Relaxed structures from a DFT study of RhF6 adsorbed on Al/Rh-terminated RhAl(110)

They can include metastable forms and reference structures, such as a clean host or a free molecule. Learned potentials proposed many of the starting structures, and made any amorphous part.

A slab (Al32F6Rh33), relaxed in rev-vdW-DF2 with the first 32 atoms held:
71
Lattice="10.3569 0 0 -3.4523 9.7646 0 0 0 22.5" pbc="T T F"
Rh 0.863 1.221 6
Al 3.452 1.221 6
Rh 6.042 1.221 6
Al 8.631 1.221 6
Al 0 3.662 6
Rh 2.589 3.662 6
Al 5.178 3.662 6
Rh 7.768 3.662 6
Rh -0.863 6.103 6
Al 1.726 6.103 6
Rh 4.315 6.103 6
Al 6.905 6.103 6
Al -1.726 8.544 6
Rh 0.863 8.544 6
Al 3.452 8.544 6
Rh 6.042 8.544 6
Al 0 0 8.114
Rh 2.589 0 8.114
Al 5.178 0 8.114
Rh 7.768 0 8.114
Rh -0.863 2.441 8.114
Al 1.726 2.441 8.114
Rh 4.315 2.441 8.114
Al 6.905 2.441 8.114
Al -1.726 4.882 8.114
Rh 0.863 4.882 8.114
Al 3.452 4.882 8.114
Rh 6.042 4.882 8.114
Rh -2.589 7.324 8.114
Al 0 7.324 8.114
Rh 2.589 7.324 8.114
Al 5.179 7.324 8.114
Al 3.443 1.232 10.243
Rh 6.042 1.224 10.185
Al 8.628 1.217 10.219
Al -0.037 3.607 10.172
Rh 2.591 3.659 10.172
Rh 7.739 3.672 10.184
Rh -0.862 6.096 10.176
Al 1.766 6.146 10.18
Rh 4.332 6.101 10.198
Al 6.914 6.092 10.242
Al -1.716 8.529 10.227
Rh 0.87 8.545 10.187
Rh 6.047 8.548 10.189
Al 3.466 8.553 10.219
Rh 0.878 1.205 10.267
Al 5.154 3.666 10.252
Rh 0.877 4.866 12.031
Rh 7.778 0.003 12.236
Rh 4.245 2.46 12.246
Rh 9.423 2.474 12.175
Rh -2.555 7.288 12.211
Rh 2.631 7.343 12.186
Rh -0.728 9.643 12.216
Rh 6.032 4.879 12.261
Al 5.212 0.017 12.406
Al 6.854 2.456 12.412
Al 5.212 7.318 12.415
Al 6.881 9.752 12.439
Al 3.445 4.886 12.749
Al 0.055 7.261 12.684
Al -1.721 4.88 12.765
Al 1.66 2.413 12.863
F 1.008 0.643 13.795
F 0.387 6.996 14.448
F 1.363 3.017 14.549
F -1.181 4.743 14.495
F 2.937 5.226 14.462
Rh 0.876 5.002 14.563
F 0.908 5.048 16.526

A slab (Al32F6Rh33, net moment 0.5 μB), relaxed in rev-vdW-DF2 with the first 32 atoms held:
71
Lattice="10.3569 0 0 -3.4523 9.7646 0 0 0 22.5" pbc="T T F"
Rh 0.863 1.221 6
Al 3.452 1.221 6
Rh 6.042 1.221 6
Al 8.631 1.221 6
Al 0 3.662 6
Rh 2.589 3.662 6
Al 5.178 3.662 6
Rh 7.768 3.662 6
Rh -0.863 6.103 6
Al 1.726 6.103 6
Rh 4.315 6.103 6
Al 6.905 6.103 6
Al -1.726 8.544 6
Rh 0.863 8.544 6
Al 3.452 8.544 6
Rh 6.042 8.544 6
Al 0 0 8.114
Rh 2.589 0 8.114
Al 5.178 0 8.114
Rh 7.768 0 8.114
Rh -0.863 2.441 8.114
Al 1.726 2.441 8.114
Rh 4.315 2.441 8.114
Al 6.905 2.441 8.114
Al -1.726 4.882 8.114
Rh 0.863 4.882 8.114
Al 3.452 4.882 8.114
Rh 6.042 4.882 8.114
Rh -2.589 7.324 8.114
Al 0 7.324 8.114
Rh 2.589 7.324 8.114
Al 5.179 7.324 8.114
Al 3.448 1.22 10.239
Rh 6.04 1.221 10.174
Al 8.636 1.214 10.227
Al 0.001 3.658 10.239
Rh 2.585 3.655 10.207
Al 5.179 3.669 10.227
Rh 7.766 3.668 10.173
Rh -0.862 6.102 10.174
Al 1.733 6.106 10.227
Rh 4.316 6.104 10.18
Al 6.896 6.099 10.227
Al -1.734 8.546 10.227
Rh 0.87 8.545 10.172
Al 3.451 8.534 10.226
Rh 6.049 8.555 10.213
Rh 0.857 1.212 10.296
Rh 4.346 2.455 12.221
Rh 9.397 2.496 12.207
Rh 0.866 4.916 12.221
Rh 6.033 4.885 12.242
Rh 2.595 7.316 12.242
Rh 7.765 7.281 12.203
Rh -0.777 9.688 12.207
Rh 4.274 9.749 12.202
Al 6.871 2.464 12.397
Al 3.472 4.909 12.428
Al 8.616 4.891 12.428
Al 0.032 7.298 12.397
Al 5.17 7.312 12.434
Al 1.738 9.753 12.428
Al 1.754 2.481 12.488
Al 6.874 9.726 12.766
F 9.566 1.002 14.133
F -2.236 9.363 14.126
F 1.735 2.454 14.255
Rh 0.776 1.1 15.57
F 2.379 0.975 16.524
F 0.118 2.565 16.527
F 6.772 9.572 16.574
